Relaxed point defects in ZnBe2Te3 (Imm2)

Each is one defect in a periodic cell, named by the atoms that it adds and removes. Nearby atoms may have rearranged, and its site needn't be the most stable one. Unless it was free, the lattice is the bulk crystal's, which may come from another functional.

One Te vacancy (Be16Te23Zn8, charge -2), relaxed in r2SCAN+rVV10:
47
Lattice="8.1635 0 -5.7983 -8.1635 0 -5.7983 0 12.2578 0" pbc="T T T"
Zn 0.034 12.226 -11.551
Be -0.238 4.087 -11.279
Zn 0.382 6.398 -10.607
Te -0.015 2.058 -9.996
Te 0.084 10.125 -10.033
Zn -1.507 5.193 -9.493
Be -2.052 2.02 -8.584
Be 2.05 2.124 -8.594
Be -1.967 10.088 -8.634
Be 2.123 10.121 -8.603
Te 2.088 0.002 -7.377
Te -2.018 12.192 -7.351
Te -1.916 8.107 -7.269
Te 1.999 4.106 -7.248
Te 2.096 8.162 -7.214
Te -5.983 8.377 -7.222
Te -2.027 3.991 -7.149
Te 6.075 4.025 -7.126
Te 6.217 8.277 -7.145
Te -6.245 4.104 -6.997
Be 0.079 8.215 -5.851
Be 0.061 4.071 -5.804
Be 3.957 4.093 -5.825
Be -3.916 8.148 -5.836
Be 4.1 8.192 -5.827
Be -7.977 8.324 -5.836
Zn -4.052 0.004 -5.712
Zn 0.047 0.01 -5.745
Zn 4.104 0.043 -5.727
Be -4.089 4.183 -5.747
Te 0.018 6.147 -4.47
Te 4.222 6.111 -4.465
Te -4.294 6.19 -4.44
Te -4.013 10.094 -4.26
Te 0.054 10.119 -4.258
Te 4.173 10.125 -4.284
Te -4.071 2.189 -4.246
Te 0.011 2.175 -4.233
Te 4.057 2.195 -4.198
Zn -2.148 6.171 -2.953
Be -2.028 2.113 -2.856
Zn 2.102 6.17 -2.861
Be -1.99 10.19 -2.867
Be 2.134 10.248 -2.938
Be 2.005 2.161 -2.789
Te -2.015 0.03 -1.575
Te 2.079 0.046 -1.577

One Zn vacancy (Be16Te24Zn7, charge -2), relaxed in r2SCAN+rVV10:
47
Lattice="8.1635 0 -5.7983 -8.1635 0 -5.7983 0 12.2578 0" pbc="T T T"
Be -0.002 3.983 -11.55
Be 0.003 8.272 -11.549
Te -0.001 6.127 -10.347
Te -0.001 2.031 -10.157
Te 0.001 10.224 -10.156
Be -1.972 2.074 -8.762
Be 1.972 2.073 -8.762
Be -1.971 10.18 -8.761
Be 1.974 10.18 -8.763
Zn -2.02 6.126 -8.7
Zn 2.018 6.128 -8.7
Te -2.057 12.257 -7.44
Te 2.055 12.254 -7.441
Te -6.127 3.96 -7.195
Te -2.046 3.976 -7.192
Te 2.043 3.977 -7.195
Te 6.123 3.962 -7.194
Te -6.123 8.293 -7.193
Te -2.041 8.276 -7.193
Te 2.047 8.278 -7.193
Te 6.129 8.294 -7.196
Zn -4.185 12.256 -5.914
Zn 4.18 12.256 -5.913
Be -4.089 4.033 -5.805
Be 0 4.043 -5.815
Be 4.087 4.034 -5.806
Be -4.084 8.222 -5.806
Be 0.003 8.211 -5.814
Be 4.092 8.222 -5.807
Zn -0.001 12.256 -5.849
Te -4.083 6.128 -4.521
Te -0.001 6.127 -4.52
Te 4.084 6.128 -4.523
Te -4.098 2.116 -4.303
Te 0 2.134 -4.306
Te 4.098 2.117 -4.304
Te -4.096 10.139 -4.304
Te 0.002 10.12 -4.304
Te 4.098 10.137 -4.304
Be -2.062 1.993 -2.907
Be 2.062 1.992 -2.908
Zn -2.046 6.128 -2.875
Zn 2.044 6.128 -2.875
Be -2.06 10.264 -2.907
Be 2.065 10.262 -2.907
Te -1.882 0 -1.578
Te 1.881 12.255 -1.58

One Zn vacancy (Be16Te24Zn7, charge -1, atomic moments summing to 0.6 μB), relaxed in r2SCAN+rVV10:
47
Lattice="8.1635 0 -5.7983 -8.1635 0 -5.7983 0 12.2578 0" pbc="T T T"
Be -0.017 3.994 -11.558
Be 0.018 8.262 -11.559
Te -0.001 6.128 -10.342
Te -0.03 2.035 -10.148
Te 0.033 10.22 -10.148
Be 1.962 2.067 -8.756
Be -1.962 10.189 -8.757
Be -1.996 2.087 -8.74
Zn -2.019 6.128 -8.709
Zn 2.017 6.127 -8.71
Be 1.998 10.17 -8.74
Te -2.098 0.001 -7.435
Te 2.096 12.256 -7.434
Te -6.138 3.965 -7.183
Te -2.055 3.989 -7.193
Te 2.031 3.979 -7.204
Te 6.11 3.967 -7.189
Te -6.11 8.285 -7.189
Te -2.029 8.276 -7.205
Te 2.056 8.267 -7.194
Te 6.139 8.29 -7.184
Zn -0.002 -0.001 -5.859
Zn 4.206 0.004 -5.845
Be 4.065 4.037 -5.814
Be -4.09 4.05 -5.808
Be -0.007 4.067 -5.832
Be -4.061 8.217 -5.814
Be 0.009 8.187 -5.833
Be 4.092 8.204 -5.81
Zn -4.208 12.251 -5.842
Te -4.081 6.133 -4.517
Te -0.002 6.128 -4.508
Te 4.083 6.121 -4.517
Te -4.111 2.131 -4.293
Te 4.077 2.125 -4.281
Te -0.013 2.151 -4.337
Te -4.075 10.128 -4.281
Te 0.01 10.103 -4.338
Te 4.112 10.125 -4.296
Be -2.048 2.032 -2.93
Be 2.003 2.036 -2.92
Zn -2.047 6.13 -2.878
Zn 2.045 6.124 -2.88
Be -2.004 10.224 -2.918
Be 2.046 10.214 -2.935
Te -1.837 0.012 -1.611
Te 1.847 12.238 -1.621

One Be vacancy (Be15Te24Zn8, charge -2), relaxed in r2SCAN+rVV10:
47
Lattice="8.1635 0 -5.7983 -8.1635 0 -5.7983 0 12.2578 0" pbc="T T T"
Zn -0.001 0.027 -11.59
Te -0.001 6.133 -10.317
Te 0.001 2.164 -10.085
Te -0.001 10.116 -10.09
Be -2.092 2.13 -8.715
Be 2.095 2.127 -8.715
Zn -2.079 6.055 -8.697
Zn 2.072 6.053 -8.694
Be -2.045 10.181 -8.7
Be 2.044 10.18 -8.699
Te -2.018 0.008 -7.44
Te 2.015 0.007 -7.439
Te -6.139 3.997 -7.206
Te -2.029 3.973 -7.186
Te 2.027 3.969 -7.186
Te 6.135 3.997 -7.209
Te -6.118 8.264 -7.188
Te -2.034 8.263 -7.2
Te 2.032 8.262 -7.197
Te 6.118 8.262 -7.188
Be 4.057 4.049 -5.896
Be -4.058 4.05 -5.895
Zn -4.05 0.004 -5.815
Zn 4.048 0.004 -5.815
Be -4.068 8.196 -5.817
Be -0.001 8.185 -5.753
Be 4.069 8.195 -5.817
Zn -0.002 0.088 -5.732
Te -0.001 6.086 -4.611
Te -4.072 6.124 -4.548
Te 4.064 6.123 -4.548
Te -4.049 2.142 -4.317
Te 4.05 2.142 -4.317
Te 0.002 2.219 -4.305
Te -4.071 10.114 -4.288
Te -0.002 10.137 -4.292
Te 4.067 10.114 -4.287
Zn -1.961 6.136 -2.974
Zn 1.955 6.137 -2.97
Be -1.973 2.068 -2.936
Be 1.976 2.068 -2.934
Be -2.028 10.182 -2.897
Be 2.026 10.183 -2.897
Te -2.049 12.256 -1.612
Te 2.047 12.256 -1.612
Be -0.001 4.064 -0.035
Be 0.001 8.195 -0.012

One Be vacancy (Be15Te24Zn8, charge -1, atomic moments summing to 0.6 μB), loosely relaxed in r2SCAN+rVV10:
47
Lattice="8.1635 0 -5.7983 -8.1635 0 -5.7983 0 12.2578 0" pbc="T T T"
Zn -0.001 0.026 -11.594
Te -0.003 6.129 -10.314
Te -0.001 2.162 -10.073
Te -0.003 10.12 -10.093
Be -2.062 2.112 -8.681
Be 2.059 2.106 -8.687
Zn -2.051 6.063 -8.667
Zn 2.046 6.065 -8.67
Be -2.05 10.176 -8.711
Be 2.045 10.175 -8.711
Te -2.035 12.252 -7.436
Te 2.033 12.251 -7.435
Te -6.154 4.007 -7.221
Te 6.151 4.008 -7.219
Te -6.125 8.265 -7.197
Te -2.043 8.266 -7.195
Te 2.037 8.267 -7.198
Te 6.123 8.266 -7.196
Te -2.057 3.966 -7.138
Te 2.063 3.967 -7.143
Be -4.1 4.06 -5.87
Be 4.1 4.056 -5.86
Zn -4.069 0.009 -5.808
Zn -0.002 0.014 -5.791
Zn 4.068 0.01 -5.812
Be -4.083 8.197 -5.816
Be -0.005 8.204 -5.789
Be 4.077 8.194 -5.816
Te 0.001 6.108 -4.634
Te -4.091 6.125 -4.532
Te 4.09 6.125 -4.53
Te 0.005 2.139 -4.346
Te -4.083 2.156 -4.302
Te 4.088 2.15 -4.3
Te -4.078 10.116 -4.295
Te -0.002 10.123 -4.29
Te 4.074 10.117 -4.298
Be -2.009 2.101 -2.956
Be 2.009 2.089 -2.955
Zn -1.974 6.143 -2.988
Zn 1.971 6.139 -2.986
Be -2.036 10.186 -2.907
Be 2.034 10.185 -2.908
Te -2.039 0.016 -1.637
Te 2.038 0.011 -1.633
Be 0.001 4.061 -0.022
Be -0.001 8.199 -0.012

One interstitial Zn atom (Be16Te24Zn9, charge +2), relaxed in r2SCAN+rVV10:
49
Lattice="8.1635 0 -5.7983 -8.1635 0 -5.7983 0 12.2578 0" pbc="T T T"
Zn 0.051 0.009 -11.557
Te -0.009 6.133 -10.337
Te 0.012 2.153 -10.09
Te -0.018 10.108 -10.102
Zn 2.05 6.052 -8.763
Be 1.984 10.171 -8.762
Be -2.013 2.091 -8.708
Be 2.067 2.112 -8.749
Zn -2.029 6.12 -8.696
Be -2.011 10.184 -8.695
Te -2.027 0.005 -7.444
Te 2.019 0.007 -7.42
Zn 4.079 10.251 -7.27
Te -6.126 3.987 -7.192
Te -2.036 3.986 -7.192
Te 2.04 3.974 -7.186
Te 6.126 3.978 -7.186
Te 2.024 8.225 -7.213
Te 6.137 8.23 -7.21
Te -6.119 8.274 -7.2
Te -2.04 8.272 -7.2
Zn -4.08 0.068 -5.856
Zn -0.05 0.007 -5.76
Be -4.081 4.049 -5.845
Be -0.007 4.057 -5.826
Be 4.083 4.063 -5.837
Be 4.082 8.125 -5.771
Be -8.121 8.204 -5.795
Be -4.078 8.156 -5.842
Be -0.037 8.201 -5.793
Zn 4.087 0.123 -5.715
Te -4.083 6.117 -4.556
Te 0.005 6.131 -4.536
Te 4.081 6.102 -4.506
Te -4.076 2.151 -4.307
Te -0.003 2.153 -4.293
Te 4.084 2.201 -4.255
Te -4.081 10.129 -4.345
Te 0.019 10.108 -4.304
Te 4.083 10.11 -4.287
Zn -2.055 6.055 -2.964
Be -1.981 10.18 -2.961
Be -2.055 2.116 -2.95
Be 2.02 2.091 -2.909
Zn 2.026 6.12 -2.898
Be 2.015 10.186 -2.898
Te -2.012 0.013 -1.623
Te 2.03 0.005 -1.643
Be 0.01 4.059 -0.027

Te in place of one Be atom (Be15Te25Zn8, charge +2), loosely relaxed in r2SCAN+rVV10:
48
Lattice="8.1635 0 -5.7983 -8.1635 0 -5.7983 0 12.2578 0" pbc="T T T"
Be 0.004 4.049 -11.579
Zn -0.006 12.251 -11.585
Te -0.003 6.132 -10.334
Te 0.002 2.141 -10.083
Te -0.001 10.112 -10.097
Be -2.065 1.999 -8.8
Be 2.073 1.986 -8.807
Zn -2.076 6.261 -8.808
Zn 2.07 6.263 -8.804
Be -2.037 10.183 -8.75
Be 2.036 10.181 -8.749
Te -2.413 4.009 -7.463
Te 2.423 3.997 -7.481
Te 2.046 12.245 -7.461
Te -2.053 12.25 -7.464
Te -6.179 3.969 -7.191
Te 6.182 3.975 -7.186
Te -6.102 8.296 -7.154
Te -2.038 8.298 -7.21
Te 2.04 8.3 -7.2
Te 6.107 8.302 -7.148
Be -0.001 8.305 -5.885
Zn -0.008 12.158 -5.917
Be -4.189 4.043 -5.783
Be 4.193 4.042 -5.79
Te 0.013 4.066 -5.831
Be -4.049 8.239 -5.823
Be 4.054 8.24 -5.816
Zn -4.04 12.187 -5.811
Zn 4.037 12.192 -5.81
Te -4.043 6.144 -4.585
Te 4.037 6.138 -4.587
Te -4.045 2.097 -4.344
Te 4.051 2.104 -4.339
Te -0.01 6.472 -4.276
Te -4.065 10.097 -4.275
Te -0.006 10.126 -4.276
Te 4.064 10.104 -4.274
Te 0.009 1.798 -4.054
Be -2.05 10.18 -2.9
Be 2.046 10.178 -2.902
Be -2.122 2.031 -2.835
Be 2.129 2.025 -2.833
Zn 2.16 6.149 -2.805
Zn -2.169 6.151 -2.801
Te -2.066 12.23 -1.583
Te 2.059 12.223 -1.577
Be 0.004 8.211 -0.013

Zn in place of one Te atom (Be16Te23Zn9, charge +2), relaxed in r2SCAN+rVV10:
48
Lattice="8.1635 0 -5.7983 -8.1635 0 -5.7983 0 12.2578 0" pbc="T T T"
Zn -0.002 6.124 -10.475
Te -0.001 2.136 -10.071
Te 0.002 10.118 -10.069
Be -2.065 2.055 -8.728
Be 2.065 2.056 -8.731
Be -2.063 10.198 -8.729
Be 2.069 10.201 -8.729
Zn -2.222 6.128 -8.54
Zn 2.237 6.128 -8.527
Te 2.033 0 -7.437
Te -2.039 12.256 -7.437
Te -6.115 4.013 -7.194
Te -2.023 3.957 -7.19
Te 2.019 3.952 -7.186
Te 6.106 4.004 -7.196
Te -6.104 8.245 -7.196
Te 6.115 8.247 -7.196
Te -2.016 8.298 -7.188
Te 2.024 8.304 -7.186
Zn -4.062 -0.001 -5.81
Zn -0.005 -0.001 -5.816
Be -4.084 4.027 -5.804
Be -0.003 4.038 -5.79
Be 4.081 4.023 -5.8
Be -4.079 8.228 -5.802
Be 0.004 8.217 -5.788
Be 4.084 8.229 -5.803
Zn 4.056 12.256 -5.808
Te -4.131 6.128 -4.563
Te -0.001 6.127 -4.554
Te 4.135 6.126 -4.564
Te -4.069 2.136 -4.289
Te -0.002 2.131 -4.287
Te 4.066 2.134 -4.285
Te -4.066 10.121 -4.29
Te 0.001 10.125 -4.287
Te 4.069 10.119 -4.288
Zn -2.035 6.126 -2.95
Zn 2.037 6.128 -2.954
Be 2.028 2.05 -2.924
Be -2.031 2.053 -2.928
Be -2.029 10.205 -2.925
Be 2.032 10.2 -2.927
Te -2.06 0 -1.622
Te 2.055 12.255 -1.621
Be -0.004 3.747 -0.205
Be 0.005 8.512 -0.208
Zn -0.004 12.256 -0.056

Zn in place of one Te atom (Be16Te23Zn9, charge -1, atomic moments summing to 0.5 μB), relaxed in r2SCAN+rVV10:
48
Lattice="8.1635 0 -5.7983 -8.1635 0 -5.7983 0 12.2578 0" pbc="T T T"
Zn -0.006 0.001 -11.561
Zn 0.001 6.132 -10.836
Te 0.009 2.205 -10.113
Te -0.009 10.054 -10.114
Be -2.022 2.114 -8.699
Be 2.038 2.112 -8.7
Be -2.034 10.147 -8.698
Be 2.023 10.146 -8.7
Zn -1.268 6.129 -8.595
Zn 1.268 6.127 -8.592
Te -2.037 0.005 -7.452
Te 2.034 12.254 -7.452
Te -6.09 3.977 -7.269
Te 6.09 8.283 -7.27
Te -2.039 4.003 -7.141
Te 2.051 4 -7.139
Te -2.05 8.252 -7.141
Te 2.038 8.262 -7.139
Zn -4.091 0.001 -5.837
Zn -0.003 0 -5.827
Be 0.006 4.024 -5.779
Be -4.122 4.108 -5.799
Be 4.134 4.101 -5.8
Be -4.135 8.156 -5.799
Be -0.005 8.236 -5.779
Be 4.122 8.155 -5.801
Zn 4.087 12.256 -5.836
Te 0 6.129 -4.508
Te 4.415 6.129 -4.451
Te -4.415 6.131 -4.45
Te -4.104 2.14 -4.316
Te 0.005 2.112 -4.282
Te 4.117 2.136 -4.315
Te -4.117 10.121 -4.316
Te -0.006 10.147 -4.282
Te 4.105 10.118 -4.311
Zn -2.193 6.127 -2.992
Zn 2.191 6.13 -2.994
Be -2.061 2.062 -2.947
Be 2.075 2.056 -2.946
Be -2.074 10.202 -2.946
Be 2.062 10.198 -2.946
Te -2.034 0.003 -1.639
Te 2.029 0 -1.636
Te -2.056 3.978 -1.462
Te 2.055 8.279 -1.465
Be 0.013 4.047 -0.16
Be -0.014 8.211 -0.162

Be in place of one Te atom (Be17Te23Zn8, charge -2), relaxed in r2SCAN+rVV10:
48
Lattice="8.1635 0 -5.7983 -8.1635 0 -5.7983 0 12.2578 0" pbc="T T T"
Zn -0.003 0.001 -11.551
Be 0.005 6.128 -10.769
Te 0.067 2.174 -10.095
Te -0.066 10.085 -10.098
Zn 1.194 5.618 -8.971
Zn -1.198 6.636 -8.976
Be 2.074 2.05 -8.665
Be -1.973 2.166 -8.676
Be 1.976 10.089 -8.677
Be -2.069 10.21 -8.666
Te -2.039 0.055 -7.413
Te 2.039 12.2 -7.416
Te -6.016 3.951 -7.263
Te 6.013 8.301 -7.257
Te 6.228 4.008 -7.163
Te -1.974 4.116 -7.23
Te 1.976 8.146 -7.224
Te -6.228 8.243 -7.157
Te 2.084 3.945 -7.119
Te -2.079 8.314 -7.12
Zn -4.087 0.012 -5.787
Zn 0 0 -5.786
Be 0 4.042 -5.801
Be -4.007 4.103 -5.845
Be 4.189 4.124 -5.795
Be -7.915 4.196 -5.77
Be -4.184 8.128 -5.794
Be 7.91 8.059 -5.763
Be 0.002 8.214 -5.798
Be 4.005 8.153 -5.842
Zn 4.084 12.243 -5.787
Te -4.34 6.086 -4.454
Te 0 6.126 -4.489
Te 4.34 6.164 -4.452
Te 0.016 2.136 -4.265
Te 4.147 2.15 -4.306
Te -4.054 2.16 -4.283
Te -4.147 10.105 -4.309
Te -0.016 10.122 -4.266
Te 4.056 10.096 -4.281
Be -2.025 2.096 -2.878
Be 2.101 2.053 -2.94
Zn -2.165 6.114 -2.947
Zn 2.162 6.14 -2.946
Be -2.1 10.196 -2.941
Be 2.027 10.154 -2.879
Te -2.039 12.256 -1.618
Te 2.037 12.25 -1.617

Be in place of one Te atom (Be17Te23Zn8, charge -4), loosely relaxed in r2SCAN+rVV10:
48
Lattice="8.1635 0 -5.7983 -8.1635 0 -5.7983 0 12.2578 0" pbc="T T T"
Be 0.014 4.215 -11.507
Be -0.01 8.027 -11.493
Zn -0.004 12.255 -11.487
Be -0.008 6.118 -10.817
Te 0.016 2.191 -10.074
Te -0.012 10.061 -10.072
Zn 1.319 6.113 -9.169
Zn -1.326 6.171 -9.16
Be -2.003 2.129 -8.65
Be 2.023 2.126 -8.644
Be -2.02 10.133 -8.645
Be 2.008 10.127 -8.648
Te -2.04 0.003 -7.408
Te 2.042 12.254 -7.409
Te -6.115 3.969 -7.193
Te -2.037 4.049 -7.188
Te 2.043 4.048 -7.183
Te 6.131 3.971 -7.187
Te -2.042 8.214 -7.181
Te 2.036 8.207 -7.183
Te -6.128 8.282 -7.185
Te 6.121 8.283 -7.187
Zn 0.001 0 -5.778
Zn 4.098 -0.001 -5.786
Be -4.057 4.105 -5.82
Be 0.002 4.058 -5.833
Be 4.07 4.107 -5.819
Be -4.069 8.146 -5.819
Be 4.061 8.148 -5.817
Be -0.001 8.198 -5.827
Zn -4.099 12.256 -5.787
Te -4.189 6.126 -4.465
Te -0.005 6.126 -4.494
Te 4.184 6.127 -4.459
Te -4.11 2.143 -4.284
Te 0.006 2.148 -4.267
Te 4.123 2.148 -4.286
Te -4.122 10.108 -4.286
Te -0.003 10.11 -4.266
Te 4.111 10.108 -4.285
Be -2.075 2.094 -2.898
Be 2.087 2.091 -2.898
Zn -2.111 6.126 -2.933
Zn 2.103 6.128 -2.934
Be -2.083 10.159 -2.898
Be 2.079 10.158 -2.895
Te -2.027 12.255 -1.619
Te 2.024 12.254 -1.616

Be in place of one Te atom (Be17Te23Zn8, charge -1, atomic moments summing to 0.5 μB), relaxed in r2SCAN+rVV10:
48
Lattice="8.1635 0 -5.7983 -8.1635 0 -5.7983 0 12.2578 0" pbc="T T T"
Zn -0.004 0.003 -11.582
Be 0.039 6.141 -10.847
Te 0.081 2.123 -10.05
Te -0.083 10.145 -10.048
Zn -1.404 6.782 -9.261
Zn 1.421 5.491 -9.224
Be -1.985 2.169 -8.664
Be 1.987 10.087 -8.666
Be 2.107 2.027 -8.646
Be -2.106 10.233 -8.644
Te -2.05 0.066 -7.397
Te 2.049 12.19 -7.401
Te -1.939 4.159 -7.291
Te 1.939 8.105 -7.282
Te -5.996 3.946 -7.216
Te 2.076 3.965 -7.159
Te -2.07 8.283 -7.171
Te 5.99 8.309 -7.215
Te 6.268 4.05 -7.086
Te -6.277 8.193 -7.063
Be -3.934 4.082 -5.862
Be 3.933 8.171 -5.859
Zn -4.079 0.015 -5.768
Zn 0 0 -5.78
Be -0.002 4.05 -5.821
Be 4.169 4.118 -5.793
Be -4.163 8.128 -5.792
Be 0 8.202 -5.819
Zn 4.072 12.237 -5.765
Be -7.861 4.092 -5.675
Be 7.834 8.173 -5.655
Te -4.225 6.071 -4.477
Te 0.002 6.125 -4.493
Te 4.238 6.177 -4.475
Te 0.026 2.148 -4.265
Te -4.011 2.168 -4.258
Te 4.133 2.153 -4.296
Te -4.135 10.099 -4.303
Te -0.029 10.107 -4.268
Te 4.008 10.083 -4.252
Be 2.093 2.047 -2.925
Zn -2.102 6.125 -2.907
Zn 2.106 6.13 -2.906
Be -2.095 10.2 -2.928
Be -1.985 2.113 -2.843
Be 1.978 10.131 -2.84
Te -2.048 0.005 -1.604
Te 2.041 12.238 -1.602
